Relaxed structures from a DFT study of an O vacancy near the interface of SiO2 on 4H-SiC(11-20)

They can include metastable forms and reference structures, such as a clean host or a free molecule. Learned potentials proposed many of the starting structures, and made any amorphous part.

A periodic cell (C80H4O56Si106, charge -1, net moment 1 μB), relaxed in r2SCAN:
246
Lattice="10.6618 0 0 0 10.0772 0 0.455 0.5969 26.1351" pbc="T T T"
C 8.1 2.124 0.524
Si 2.803 0.166 0.628
C 2.822 2.088 0.591
C 6.417 9.529 0.62
Si 8.119 0.221 0.716
Si 4.57 5.199 0.724
C 4.551 7.088 0.659
C 10.048 7.232 0.729
Si 6.343 7.633 0.66
Si 1.018 2.643 0.778
Si 6.327 2.734 0.771
C 0.931 4.539 0.784
C 6.336 4.606 0.816
Si 9.92 5.361 0.787
C 1.085 9.523 0.759
Si 1.173 7.678 0.886
Si 9.018 2.736 2.141
Si 0.125 0.177 2.228
Si 5.448 0.155 2.168
Si 3.696 2.675 2.191
C 3.684 4.559 2.242
C 7.269 7.114 2.218
Si 9.046 7.778 2.23
C 3.674 9.623 2.198
C 9.013 9.665 2.228
C 5.46 2.044 2.257
C 0.117 2.061 2.266
C 9.026 4.627 2.268
Si 1.91 5.169 2.294
Si 7.248 5.23 2.311
Si 3.718 7.719 2.253
C 1.981 7.039 2.369
C 2.792 2.062 3.741
C 8.132 2.091 3.72
C 6.356 9.618 3.725
Si 2.8 0.17 3.753
Si 8.127 0.197 3.762
Si 1.01 2.683 3.801
Si 6.35 2.685 3.787
C 1.016 4.564 3.82
C 6.348 4.575 3.813
Si 4.577 5.202 3.788
Si 9.909 5.215 3.81
C 4.611 7.102 3.774
C 9.914 7.118 3.778
Si 1.035 7.722 3.825
Si 6.379 7.734 3.767
C 1.027 9.611 3.763
Si 0.133 0.167 5.312
Si 5.464 0.166 5.291
C 0.127 2.058 5.327
C 5.463 2.059 5.315
Si 3.683 2.682 5.299
Si 9.015 2.693 5.298
C 3.687 4.572 5.319
C 9.018 4.58 5.331
Si 1.912 5.201 5.347
Si 7.241 5.207 5.342
C 1.921 7.097 5.346
C 7.253 7.103 5.307
Si 3.699 7.722 5.314
Si 9.024 7.733 5.317
C 3.688 9.612 5.292
C 9.013 9.624 5.297
Si 2.798 0.162 6.843
Si 8.127 0.169 6.844
C 2.794 2.057 6.834
C 8.125 2.063 6.837
C 4.585 7.096 6.841
C 9.913 7.102 6.848
Si 6.359 7.723 6.849
C 1.02 9.611 6.846
C 6.351 9.611 6.83
Si 1.016 2.682 6.871
Si 6.348 2.682 6.862
C 1.022 4.57 6.874
C 6.353 4.572 6.868
Si 4.578 5.2 6.864
Si 9.908 5.205 6.871
Si 1.028 7.722 6.873
C 5.459 2.055 8.394
C 10.788 2.057 8.405
Si 3.68 2.677 8.385
Si 9.011 2.684 8.396
C 3.688 4.566 8.394
C 9.02 4.571 8.396
Si 1.912 5.197 8.418
Si 7.245 5.2 8.409
C 1.919 7.093 8.397
C 7.249 7.096 8.379
Si 3.694 7.715 8.383
Si 9.025 7.721 8.39
C 3.684 9.604 8.375
C 9.013 9.611 8.375
Si 5.46 10.238 8.384
Si 10.79 10.241 8.393
C 2.787 2.046 9.906
C 8.12 2.056 9.927
Si 6.345 2.677 9.95
C 6.357 4.566 9.941
Si 4.581 5.191 9.942
Si 9.911 5.197 9.945
C 4.59 7.085 9.9
C 9.921 7.093 9.911
Si 1.03 7.715 9.938
Si 6.365 7.715 9.923
C 1.013 9.608 9.923
C 6.345 9.606 9.916
Si 2.79 10.23 9.924
Si 8.122 10.239 9.922
Si 1.011 2.678 9.962
C 1.026 4.564 9.95
Si 3.67 2.666 11.447
C 7.277 7.09 11.441
Si 3.703 7.695 11.438
C 9.004 9.609 11.445
C 5.447 2.054 11.486
C 10.773 2.064 11.512
Si 9.001 2.686 11.484
C 3.689 4.547 11.47
C 9.034 4.568 11.472
Si 1.918 5.19 11.504
Si 7.258 5.19 11.487
C 1.931 7.083 11.456
Si 9.05 7.717 11.459
C 3.679 9.587 11.454
Si 5.442 10.239 11.463
Si 10.779 10.242 11.469
C 2.736 2.014 12.917
C 4.65 7.018 12.901
C 8.095 2.047 13.011
C 6.369 4.56 13.034
Si 4.59 5.14 13.024
C 9.949 7.087 12.973
Si 1.063 7.706 13.011
Si 6.39 7.72 12.966
C 1.003 9.585 12.984
C 6.304 9.615 12.988
Si 2.762 10.212 12.994
Si 8.082 10.231 12.985
Si 1.018 2.711 13.072
Si 6.343 2.68 13.053
C 1.067 4.599 13.07
Si 9.926 5.201 13.051
Si 3.565 2.578 14.446
Si 3.847 7.653 14.4
C 8.988 9.538 14.428
Si 8.988 2.761 14.494
C 9.02 4.601 14.548
Si 7.309 5.275 14.528
C 7.276 7.143 14.504
C 2.067 7.174 14.53
Si 9.051 7.686 14.511
C 3.716 9.496 14.485
Si 10.694 10.186 14.464
C 5.354 2.022 14.572
C 10.723 1.998 14.561
C 3.71 4.478 14.599
Si 5.445 10.204 14.583
Si 1.94 5.287 14.662
H 8.502 9.892 15.344
H 2.869 2.049 15.634
O 4.758 7.238 15.729
O 9.84 7.035 15.77
O 3.069 9.427 15.818
O 6.196 9.444 15.837
O 0.587 9.476 15.826
O 5.466 2.679 15.888
O 0.956 4.993 15.898
O 6.409 5.008 15.873
Si 1.764 8.371 15.941
O 8.439 2.2 15.956
O 0.367 2.294 15.992
Si 4.975 4.273 15.989
Si 6.297 7.793 15.957
Si 9.98 5.375 16.316
Si 9.718 1.867 16.941
O 1.668 7.585 17.342
O 4.341 4.6 17.433
O 6.906 7.467 17.431
O 9.668 2.692 18.334
Si 1.725 7.768 18.934
Si 7.144 8.129 18.892
O 8.584 8.88 18.938
Si 4.55 4.271 18.985
O 5.839 9.076 19.134
O 3.307 8.007 19.225
O 4.043 2.784 19.289
O 0.631 8.906 19.315
O 6.111 4.349 19.376
O 3.643 10.414 19.629
Si 4.389 9.023 19.842
Si 9.329 2.298 19.857
O 3.73 5.288 19.912
O 1.395 6.476 19.868
Si 9.834 9.286 19.901
O 7.179 7.109 20.141
O 9.752 0.784 20.151
Si 3.291 1.75 20.239
O 7.766 2.482 20.204
O 1.709 2.056 20.253
Si 6.864 3.726 20.663
Si 2.469 5.711 20.816
O 10.156 3.25 20.863
O 7.738 4.891 21.345
Si 1 3.007 21.351
O 9.717 8.618 21.365
O 4.604 8.667 21.408
O 1.757 4.426 21.475
Si 7.197 6.385 21.58
O 3.715 1.786 21.798
O 5.792 3.281 21.771
O 3.047 6.624 22.032
O 5.695 6.401 22.2
Si 4.43 7.394 22.386
Si 4.986 2.229 22.666
O 8.185 7.042 22.679
O 1.046 2.29 22.819
Si 9.005 8.425 22.787
O 5.885 0.946 22.995
O 7.964 9.596 23.155
Si 7.172 0.686 23.932
O 8.069 2.041 23.935
O 4.418 7.922 23.912
O 10.149 8.329 23.939
O 4.516 2.909 24.043
O 10.046 3.772 24.056
Si 0.862 3.133 24.181
O 2.215 4.039 24.368
O 7.595 4.575 24.434
Si 8.644 3.314 24.749
Si 3.634 3.677 25.134
Si 3.964 8.362 25.383
Si 10.308 8.994 25.396
O 6.467 10.493 25.394
O 4.318 5.105 25.537
Si 7.768 5.803 25.508
O 7.448 7.425 25.461
O 0.975 9.965 25.529
O 3.871 10.001 25.487
O 9.153 10.127 25.529
O 0.757 2.454 25.652
H 6.012 2.9 25.739
O 9.378 5.657 25.683
O 2.476 7.751 25.703
H 1.914 5.533 26.05

A periodic cell (C80H4O56Si106, charge +1, net moment 1 μB), relaxed in r2SCAN:
246
Lattice="10.6618 0 0 0 10.0772 0 0.455 0.5969 26.1351" pbc="T T T"
C 8.099 2.121 0.523
Si 2.801 0.166 0.624
C 2.821 2.087 0.593
C 6.414 9.527 0.617
Si 8.117 0.22 0.712
Si 4.569 5.197 0.719
C 4.548 7.086 0.66
C 10.045 7.229 0.734
Si 6.34 7.63 0.657
Si 1.018 2.643 0.782
Si 6.326 2.731 0.766
C 0.93 4.539 0.787
C 6.334 4.603 0.814
Si 9.918 5.359 0.782
C 1.083 9.521 0.759
Si 1.17 7.675 0.886
Si 9.016 2.735 2.135
Si 0.121 0.178 2.227
Si 5.445 0.155 2.163
Si 3.695 2.675 2.187
C 3.681 4.559 2.242
C 7.266 7.113 2.22
Si 3.716 7.719 2.249
Si 9.042 7.777 2.229
C 3.671 9.622 2.199
C 9.01 9.664 2.23
C 5.458 2.043 2.258
C 0.115 2.061 2.271
C 9.023 4.626 2.268
Si 1.908 5.17 2.29
Si 7.245 5.229 2.304
C 1.978 7.039 2.373
Si 2.797 0.171 3.749
C 2.79 2.063 3.744
C 8.129 2.091 3.723
C 6.353 9.619 3.728
Si 8.123 0.198 3.758
Si 1.008 2.684 3.798
Si 6.348 2.685 3.781
C 1.013 4.565 3.822
C 6.345 4.575 3.813
Si 4.574 5.203 3.78
Si 9.906 5.217 3.803
C 4.607 7.102 3.777
C 9.911 7.118 3.783
Si 1.032 7.723 3.823
Si 6.375 7.735 3.763
C 1.024 9.612 3.768
Si 0.129 0.169 5.31
Si 5.46 0.167 5.285
C 0.123 2.059 5.331
C 5.459 2.06 5.317
Si 3.681 2.684 5.292
Si 9.013 2.694 5.29
C 3.683 4.574 5.32
C 9.014 4.58 5.332
Si 1.909 5.205 5.338
Si 7.239 5.209 5.332
C 7.249 7.105 5.312
Si 3.696 7.725 5.308
Si 9.02 7.735 5.315
C 3.685 9.613 5.296
C 9.01 9.625 5.303
C 1.918 7.1 5.351
Si 2.794 0.165 6.837
Si 8.123 0.17 6.842
C 2.79 2.059 6.837
C 8.121 2.064 6.841
C 4.581 7.099 6.846
Si 6.356 7.725 6.843
C 6.348 9.613 6.836
Si 1.013 2.685 6.862
Si 6.345 2.685 6.852
C 1.018 4.573 6.876
C 6.349 4.573 6.868
Si 4.575 5.205 6.852
Si 9.906 5.209 6.858
C 9.91 7.104 6.857
Si 1.025 7.726 6.87
C 1.017 9.614 6.856
C 5.453 2.057 8.397
C 10.782 2.061 8.41
Si 3.675 2.681 8.373
Si 9.009 2.686 8.383
C 3.685 4.569 8.395
C 9.016 4.573 8.394
Si 1.911 5.204 8.404
Si 7.243 5.205 8.392
C 1.915 7.099 8.405
C 7.247 7.099 8.384
Si 3.691 7.72 8.377
Si 9.021 7.725 8.389
C 3.681 9.608 8.383
C 9.01 9.614 8.387
Si 5.456 10.239 8.378
Si 10.786 10.244 8.393
C 2.779 2.051 9.908
C 8.113 2.057 9.932
Si 1.005 2.686 9.948
Si 6.34 2.682 9.93
C 1.024 4.571 9.95
C 6.354 4.567 9.938
Si 4.579 5.199 9.924
Si 9.912 5.203 9.919
C 4.587 7.091 9.907
C 9.918 7.097 9.928
Si 1.028 7.723 9.935
Si 6.363 7.719 9.916
C 1.008 9.615 9.941
C 6.343 9.608 9.925
Si 2.786 10.235 9.919
Si 8.12 10.238 9.923
Si 3.657 2.675 11.428
C 7.278 7.092 11.449
Si 3.699 7.704 11.432
C 5.432 2.051 11.484
C 10.766 2.071 11.52
Si 8.995 2.684 11.463
C 3.69 4.554 11.466
C 9.031 4.569 11.456
Si 1.923 5.205 11.481
Si 7.257 5.197 11.459
C 1.925 7.097 11.469
Si 9.05 7.725 11.468
C 3.674 9.594 11.465
C 9.004 9.611 11.465
Si 5.439 10.235 11.459
Si 10.779 10.249 11.484
C 2.732 2.026 12.922
C 4.647 7.028 12.908
C 8.065 2.02 13.015
Si 6.322 2.679 13.008
C 6.367 4.55 13.022
Si 4.593 5.151 13.002
Si 9.949 5.227 12.97
C 9.952 7.106 13.018
Si 1.069 7.738 13.018
Si 6.387 7.718 12.961
C 0.994 9.614 13.027
C 6.306 9.61 12.996
Si 2.761 10.224 12.994
Si 8.088 10.2 13.004
Si 1.002 2.72 13.066
C 1.08 4.614 13.061
Si 3.536 2.604 14.44
C 9.03 4.597 14.446
Si 3.864 7.66 14.411
Si 8.96 2.725 14.451
Si 7.291 5.277 14.493
C 7.256 7.135 14.512
C 2.079 7.207 14.537
C 3.713 9.524 14.502
C 8.985 9.533 14.495
Si 10.695 10.204 14.539
C 5.35 2.01 14.616
C 10.713 2.027 14.6
C 3.726 4.489 14.599
Si 1.985 5.324 14.611
Si 9.025 7.664 14.562
Si 5.477 10.182 14.593
H 8.498 9.918 15.4
H 2.876 2.073 15.649
O 4.753 7.235 15.747
O 3.061 9.478 15.808
O 5.497 2.668 15.861
O 6.447 4.958 15.864
O 0.978 5.057 15.856
O 9.683 6.854 15.881
O 0.563 9.448 15.889
O 6.203 9.431 15.855
O 0.35 2.443 15.984
O 8.464 2.437 16.006
Si 4.978 4.29 16
Si 10.001 5.217 15.955
Si 6.295 7.781 15.991
Si 1.786 8.391 15.981
Si 9.724 3.075 16.881
O 1.697 7.562 17.346
O 4.352 4.58 17.436
O 6.922 7.434 17.442
O 9.718 2.615 18.389
Si 7.154 8.109 18.917
O 8.608 8.833 18.926
Si 4.558 4.241 19.005
Si 1.752 7.745 18.954
O 5.852 9.058 19.125
O 3.33 7.989 19.223
O 4.009 2.767 19.268
O 0.64 8.865 19.314
O 6.129 4.292 19.351
O 3.661 10.395 19.617
O 1.416 6.426 19.841
Si 9.339 2.243 19.911
O 3.759 5.277 19.919
Si 4.407 9.009 19.854
Si 9.844 9.235 19.919
O 7.183 7.078 20.148
O 9.755 0.731 20.162
Si 3.287 1.722 20.242
O 7.773 2.451 20.2
O 1.701 2.013 20.262
Si 6.867 3.694 20.67
Si 2.486 5.681 20.824
O 10.163 3.206 20.9
O 7.739 4.867 21.333
Si 1.016 2.967 21.376
O 4.623 8.647 21.411
O 9.718 8.557 21.37
O 1.776 4.389 21.46
Si 7.193 6.357 21.599
O 3.717 1.764 21.793
O 5.779 3.261 21.757
O 3.044 6.617 22.024
O 5.687 6.371 22.201
Si 4.431 7.376 22.396
Si 4.984 2.21 22.672
O 8.175 7.018 22.694
O 1.065 2.263 22.842
Si 9.002 8.4 22.801
O 5.89 0.932 22.991
O 7.971 9.584 23.145
Si 7.178 0.674 23.929
O 8.069 2.033 23.93
O 4.416 7.91 23.914
O 10.149 8.313 23.947
O 4.512 2.902 24.039
O 10.047 3.76 24.049
Si 0.863 3.123 24.193
O 2.212 4.035 24.372
O 7.594 4.569 24.43
Si 8.644 3.308 24.743
Si 3.633 3.674 25.132
Si 3.961 8.36 25.383
Si 10.305 8.989 25.399
O 6.468 10.484 25.39
O 4.318 5.101 25.535
Si 7.768 5.798 25.503
O 7.448 7.421 25.462
O 0.971 9.964 25.534
O 3.87 9.999 25.487
O 9.15 10.121 25.528
O 0.751 2.45 25.664
H 6.009 2.889 25.738
O 9.378 5.65 25.68
O 2.473 7.748 25.706
H 1.912 5.529 26.05

A periodic cell (C80H4O56Si106), relaxed in r2SCAN:
246
Lattice="10.6618 0 0 0 10.0772 0 0.455 0.5969 26.1351" pbc="T T T"
C 8.099 2.127 0.525
Si 2.804 0.17 0.629
C 2.822 2.091 0.59
C 6.417 9.532 0.623
Si 8.118 0.224 0.716
Si 4.569 5.202 0.725
C 4.551 7.091 0.661
C 10.049 7.234 0.725
Si 6.343 7.635 0.659
Si 1.018 2.644 0.776
Si 6.326 2.736 0.772
C 0.931 4.54 0.784
C 6.334 4.608 0.818
Si 9.92 5.363 0.785
C 1.087 9.525 0.761
Si 1.175 7.679 0.883
Si 9.018 2.737 2.139
Si 0.125 0.178 2.228
Si 5.448 0.155 2.17
Si 3.696 2.676 2.19
C 3.683 4.56 2.244
C 7.27 7.115 2.218
Si 9.047 7.778 2.227
C 3.675 9.624 2.2
C 9.014 9.665 2.229
C 5.46 2.044 2.259
C 0.117 2.062 2.267
C 9.026 4.628 2.269
Si 1.91 5.169 2.292
Si 7.248 5.231 2.31
Si 3.718 7.72 2.252
C 1.981 7.039 2.369
C 2.793 2.061 3.743
C 8.132 2.09 3.722
C 6.357 9.617 3.729
Si 2.8 0.169 3.752
Si 8.128 0.196 3.761
Si 1.011 2.682 3.799
Si 6.35 2.684 3.786
C 1.016 4.563 3.822
C 6.348 4.574 3.815
Si 4.577 5.201 3.786
Si 9.909 5.215 3.809
C 4.611 7.101 3.776
C 9.914 7.117 3.779
Si 1.035 7.721 3.823
Si 6.379 7.733 3.765
C 1.027 9.61 3.765
Si 0.133 0.164 5.311
Si 5.464 0.163 5.289
C 0.128 2.055 5.329
C 5.463 2.056 5.318
Si 3.684 2.679 5.297
Si 9.016 2.69 5.296
C 3.687 4.569 5.321
C 9.018 4.577 5.335
Si 1.912 5.199 5.344
Si 7.242 5.204 5.34
C 1.921 7.094 5.348
C 7.253 7.101 5.31
Si 3.699 7.72 5.311
Si 9.024 7.73 5.315
C 3.688 9.609 5.294
C 9.013 9.621 5.3
Si 2.798 0.158 6.84
Si 8.127 0.164 6.842
C 2.795 2.053 6.837
C 8.126 2.058 6.841
C 4.585 7.091 6.844
Si 6.359 7.718 6.846
C 6.351 9.607 6.834
Si 1.017 2.677 6.867
Si 6.349 2.678 6.859
C 1.022 4.565 6.877
C 6.353 4.567 6.871
Si 4.578 5.196 6.86
Si 9.909 5.2 6.869
C 9.913 7.097 6.852
Si 1.028 7.717 6.871
C 1.02 9.606 6.85
C 5.459 2.049 8.398
C 10.788 2.05 8.408
Si 3.681 2.67 8.381
Si 9.013 2.676 8.392
C 3.689 4.559 8.397
C 9.02 4.564 8.402
Si 1.914 5.191 8.413
Si 7.245 5.194 8.405
C 1.919 7.087 8.401
C 7.249 7.089 8.382
Si 3.694 7.709 8.38
Si 9.024 7.715 8.388
C 3.684 9.598 8.379
C 9.013 9.604 8.38
Si 5.46 10.231 8.38
Si 10.79 10.233 8.391
C 2.788 2.038 9.909
C 8.12 2.047 9.931
Si 6.345 2.668 9.945
C 6.359 4.557 9.944
Si 4.582 5.184 9.936
Si 9.914 5.189 9.939
C 4.59 7.077 9.904
C 9.92 7.084 9.92
Si 1.031 7.707 9.935
Si 6.364 7.709 9.918
C 1.013 9.599 9.929
C 6.345 9.599 9.92
Si 2.791 10.222 9.92
Si 8.122 10.229 9.919
Si 1.013 2.668 9.955
C 1.027 4.555 9.954
Si 3.67 2.654 11.443
C 7.276 7.082 11.446
Si 3.703 7.687 11.434
C 5.447 2.044 11.489
C 10.773 2.053 11.515
Si 9.001 2.667 11.477
C 3.692 4.536 11.473
C 9.031 4.554 11.479
Si 1.924 5.181 11.495
Si 7.253 5.184 11.48
C 1.929 7.073 11.463
Si 9.047 7.71 11.457
C 3.678 9.577 11.458
C 9.004 9.599 11.453
Si 5.442 10.229 11.459
Si 10.781 10.23 11.469
C 2.737 2.003 12.921
C 4.647 7.008 12.906
C 8.092 2.031 13.013
C 6.374 4.547 13.037
Si 4.591 5.131 13.019
Si 9.94 5.199 13.01
C 9.949 7.079 12.992
Si 1.07 7.699 13.014
Si 6.382 7.714 12.959
C 1.003 9.574 12.994
C 6.301 9.606 12.992
Si 2.764 10.2 12.993
Si 8.079 10.211 12.985
Si 1.021 2.689 13.064
Si 6.335 2.664 13.051
C 1.07 4.586 13.073
Si 3.565 2.563 14.448
Si 3.85 7.643 14.405
C 8.984 9.523 14.446
Si 8.98 2.7 14.491
C 9.015 4.575 14.543
Si 7.276 5.274 14.524
C 7.262 7.133 14.507
C 2.066 7.157 14.543
Si 9.022 7.676 14.508
C 3.713 9.486 14.488
Si 10.698 10.162 14.476
C 5.353 2.012 14.575
C 10.723 1.98 14.564
C 3.715 4.465 14.603
Si 1.971 5.276 14.638
Si 5.442 10.194 14.584
H 8.493 9.878 15.358
H 2.87 2.045 15.641
O 4.755 7.231 15.738
O 9.77 6.936 15.798
O 0.565 9.426 15.837
O 3.059 9.432 15.82
O 6.196 9.44 15.839
O 5.471 2.668 15.889
O 0.943 4.96 15.877
O 6.416 4.99 15.883
O 8.434 2.186 15.968
O 0.351 2.309 15.991
Si 4.974 4.258 16.002
Si 9.998 5.299 16.037
Si 6.29 7.793 15.97
Si 1.779 8.359 15.962
Si 9.718 1.887 16.967
O 1.661 7.556 17.349
O 4.333 4.602 17.432
O 6.927 7.467 17.428
O 9.645 2.856 18.267
Si 1.729 7.783 18.945
Si 7.148 8.149 18.892
O 8.587 8.903 18.918
Si 4.548 4.288 18.992
O 5.838 9.086 19.113
O 3.309 8.032 19.211
O 4.047 2.802 19.293
O 0.629 8.922 19.291
O 6.11 4.378 19.369
O 3.652 10.434 19.627
Si 9.339 2.376 19.807
Si 4.394 9.042 19.84
O 3.723 5.316 19.898
O 1.394 6.498 19.884
Si 9.838 9.343 19.87
O 9.782 0.857 20.011
O 7.195 7.119 20.126
Si 3.294 1.766 20.245
O 1.712 2.075 20.246
O 7.778 2.521 20.163
Si 6.863 3.748 20.657
O 10.175 3.3 20.823
Si 2.476 5.73 20.828
Si 1.007 3.027 21.347
O 7.745 4.907 21.334
O 4.616 8.68 21.399
O 9.714 8.741 21.358
O 1.773 4.44 21.478
Si 7.219 6.406 21.574
O 3.711 1.805 21.802
O 5.799 3.281 21.756
O 3.067 6.641 22.033
O 5.722 6.429 22.2
Si 4.449 7.413 22.39
O 8.237 7.065 22.636
Si 4.988 2.242 22.668
O 1.028 2.303 22.807
Si 9.017 8.468 22.778
O 5.878 0.955 22.998
O 7.945 9.599 23.167
Si 7.163 0.697 23.941
O 8.063 2.049 23.934
O 4.431 7.939 23.912
O 10.162 8.359 23.925
O 4.526 2.934 24.039
O 10.041 3.778 24.054
Si 0.857 3.138 24.18
O 2.214 4.037 24.362
O 7.592 4.583 24.431
Si 8.64 3.321 24.75
Si 3.633 3.685 25.134
Si 3.967 8.369 25.385
Si 10.311 9.004 25.393
O 6.462 10.505 25.402
O 4.312 5.114 25.539
Si 7.766 5.805 25.511
O 7.447 7.427 25.458
O 0.979 9.972 25.532
O 3.873 10.007 25.489
O 9.154 10.132 25.529
O 0.754 2.457 25.65
H 6.01 2.904 25.74
O 9.376 5.657 25.685
O 2.479 7.755 25.7
H 1.914 5.535 26.05

A periodic cell (C80H4O56Si106, charge -2), relaxed in r2SCAN:
246
Lattice="10.6618 0 0 0 10.0772 0 0.455 0.5969 26.1351" pbc="T T T"
C 8.099 2.127 0.526
Si 2.802 0.168 0.63
C 2.819 2.09 0.592
C 6.416 9.532 0.617
Si 8.118 0.224 0.716
Si 4.568 5.2 0.724
C 4.548 7.089 0.659
C 10.047 7.234 0.727
Si 6.34 7.635 0.659
Si 1.014 2.642 0.77
Si 6.326 2.736 0.771
C 0.928 4.54 0.782
C 6.333 4.608 0.817
Si 9.918 5.364 0.787
C 1.084 9.524 0.759
Si 1.171 7.68 0.887
Si 9.016 2.737 2.142
Si 0.123 0.178 2.228
Si 5.448 0.156 2.168
Si 3.693 2.675 2.192
C 3.682 4.56 2.242
C 7.268 7.116 2.216
Si 9.046 7.779 2.229
C 3.674 9.624 2.198
C 9.012 9.666 2.228
C 5.459 2.045 2.257
C 0.116 2.063 2.262
C 9.025 4.629 2.268
Si 1.908 5.169 2.293
Si 7.246 5.231 2.311
Si 3.717 7.719 2.253
C 1.979 7.039 2.368
C 2.792 2.062 3.741
C 8.131 2.091 3.72
C 6.356 9.619 3.725
Si 2.8 0.17 3.755
Si 8.127 0.198 3.764
Si 1.009 2.683 3.8
Si 6.349 2.685 3.789
C 1.015 4.564 3.819
C 6.348 4.575 3.813
Si 4.575 5.201 3.789
Si 9.908 5.216 3.811
C 4.61 7.102 3.773
C 9.914 7.118 3.776
Si 1.035 7.721 3.827
Si 6.379 7.734 3.768
C 1.026 9.612 3.762
Si 0.133 0.166 5.314
Si 5.464 0.165 5.293
C 0.127 2.057 5.324
C 5.462 2.058 5.315
Si 3.683 2.681 5.302
Si 9.015 2.692 5.301
C 3.687 4.572 5.319
C 9.018 4.579 5.33
Si 1.911 5.2 5.349
Si 7.241 5.206 5.345
C 1.922 7.096 5.344
C 7.253 7.103 5.306
Si 3.7 7.721 5.316
Si 9.024 7.732 5.319
C 3.688 9.611 5.291
C 9.013 9.624 5.296
Si 2.799 0.161 6.847
Si 8.129 0.168 6.848
C 2.795 2.056 6.834
C 8.126 2.062 6.835
C 4.586 7.094 6.84
C 9.914 7.1 6.845
C 1.021 9.609 6.845
C 6.352 9.61 6.829
Si 1.016 2.68 6.874
Si 6.349 2.68 6.867
C 1.022 4.568 6.873
C 6.353 4.57 6.868
Si 4.578 5.198 6.868
Si 9.909 5.203 6.875
Si 1.03 7.72 6.876
Si 6.361 7.721 6.852
C 5.46 2.053 8.394
C 10.789 2.055 8.404
Si 3.681 2.674 8.391
Si 9.012 2.681 8.401
C 3.69 4.563 8.394
C 9.022 4.569 8.395
Si 1.913 5.194 8.423
Si 7.246 5.197 8.414
C 1.921 7.091 8.395
C 7.251 7.093 8.377
Si 3.696 7.713 8.387
Si 9.027 7.719 8.394
C 3.686 9.602 8.375
C 9.014 9.609 8.373
Si 5.462 10.236 8.389
Si 10.791 10.239 8.398
C 2.788 2.042 9.905
C 8.122 2.054 9.925
C 6.36 4.562 9.942
Si 4.583 5.187 9.948
C 4.593 7.082 9.898
C 9.924 7.09 9.907
Si 1.033 7.712 9.942
Si 6.368 7.713 9.928
C 1.015 9.604 9.92
C 6.347 9.603 9.915
Si 2.791 10.227 9.93
Si 8.125 10.238 9.927
Si 1.01 2.674 9.971
Si 6.348 2.673 9.957
C 1.028 4.561 9.95
Si 9.913 5.193 9.952
C 7.282 7.086 11.439
Si 3.706 7.691 11.441
C 9.007 9.606 11.44
C 5.448 2.05 11.488
C 10.776 2.06 11.511
Si 3.67 2.66 11.454
Si 9.003 2.68 11.496
C 3.691 4.542 11.47
C 9.038 4.563 11.472
Si 1.919 5.184 11.512
Si 7.264 5.185 11.495
C 1.935 7.078 11.454
Si 9.055 7.715 11.463
C 3.681 9.583 11.456
Si 5.444 10.236 11.47
Si 10.781 10.24 11.476
C 2.734 2.01 12.916
C 4.66 7.011 12.895
C 8.099 2.046 13.006
C 6.375 4.554 13.035
Si 4.597 5.133 13.028
C 9.955 7.081 12.966
Si 1.066 7.706 13.015
Si 6.399 7.715 12.97
C 1.002 9.582 12.98
C 6.309 9.61 12.986
Si 2.757 10.208 13.003
Si 8.089 10.235 12.99
Si 1.004 2.699 13.097
Si 6.355 2.674 13.063
C 1.07 4.592 13.071
Si 9.93 5.194 13.063
Si 3.563 2.57 14.449
Si 3.856 7.643 14.396
C 8.989 9.528 14.419
Si 8.99 2.746 14.536
Si 7.324 5.265 14.535
C 7.285 7.134 14.504
C 2.082 7.158 14.519
Si 9.062 7.687 14.509
C 3.725 9.487 14.485
Si 10.69 10.196 14.481
C 5.353 2.016 14.574
C 10.725 1.997 14.586
C 3.713 4.47 14.598
C 9.03 4.599 14.553
Si 5.452 10.199 14.585
Si 1.942 5.277 14.664
H 8.526 9.889 15.345
H 2.853 2.041 15.629
O 4.769 7.22 15.719
O 9.863 7.038 15.756
O 0.626 9.439 15.787
O 3.104 9.392 15.83
O 6.194 9.433 15.835
O 8.38 2.172 15.924
O 5.443 2.665 15.895
O 0.969 4.997 15.905
O 6.41 4.994 15.87
Si 1.786 8.346 15.935
O 0.29 2.294 16.001
Si 4.977 4.263 15.989
Si 6.304 7.785 15.954
Si 9.987 5.373 16.327
Si 9.626 1.615 16.998
O 1.686 7.57 17.343
O 4.349 4.596 17.437
O 6.9 7.462 17.434
O 9.573 2.752 18.267
Si 1.724 7.777 18.93
Si 7.139 8.129 18.891
Si 4.558 4.271 18.988
O 8.578 8.853 18.975
O 5.837 9.085 19.13
O 3.31 8.006 19.232
O 4.064 2.781 19.3
O 0.647 8.923 19.311
O 6.112 4.364 19.394
O 3.638 10.413 19.646
Si 9.314 2.335 19.775
Si 4.391 9.025 19.84
O 3.722 5.282 19.91
O 1.394 6.489 19.874
Si 9.844 9.343 19.865
O 7.128 7.097 20.137
O 9.757 0.831 20.154
Si 3.289 1.756 20.241
O 1.714 2.072 20.247
O 7.761 2.479 20.24
Si 6.87 3.729 20.673
O 10.147 3.284 20.809
Si 2.464 5.714 20.812
Si 0.972 3.024 21.319
O 7.737 4.897 21.363
O 4.613 8.665 21.408
O 9.746 8.679 21.355
O 1.747 4.436 21.48
Si 7.198 6.392 21.577
O 3.711 1.79 21.805
O 5.788 3.302 21.787
O 3.055 6.619 22.033
O 5.708 6.408 22.235
Si 4.435 7.394 22.385
O 8.206 7.066 22.648
Si 4.985 2.236 22.663
O 1.018 2.308 22.797
Si 9.024 8.451 22.755
O 5.885 0.953 22.995
O 7.969 9.601 23.162
Si 7.173 0.691 23.926
O 8.069 2.046 23.941
O 4.409 7.93 23.911
O 10.152 8.339 23.932
O 4.516 2.901 24.052
O 10.043 3.789 24.066
Si 0.859 3.139 24.165
O 2.215 4.039 24.364
O 7.591 4.579 24.437
Si 8.643 3.32 24.749
Si 3.631 3.676 25.131
Si 3.962 8.365 25.381
Si 10.308 8.996 25.389
O 6.468 10.497 25.392
O 4.314 5.105 25.539
Si 7.763 5.807 25.508
O 7.441 7.428 25.46
O 0.978 9.965 25.528
O 3.87 10.003 25.491
O 9.158 10.131 25.533
O 0.759 2.455 25.639
H 6.012 2.902 25.74
O 9.373 5.666 25.686
O 2.474 7.753 25.705
H 1.91 5.534 26.047
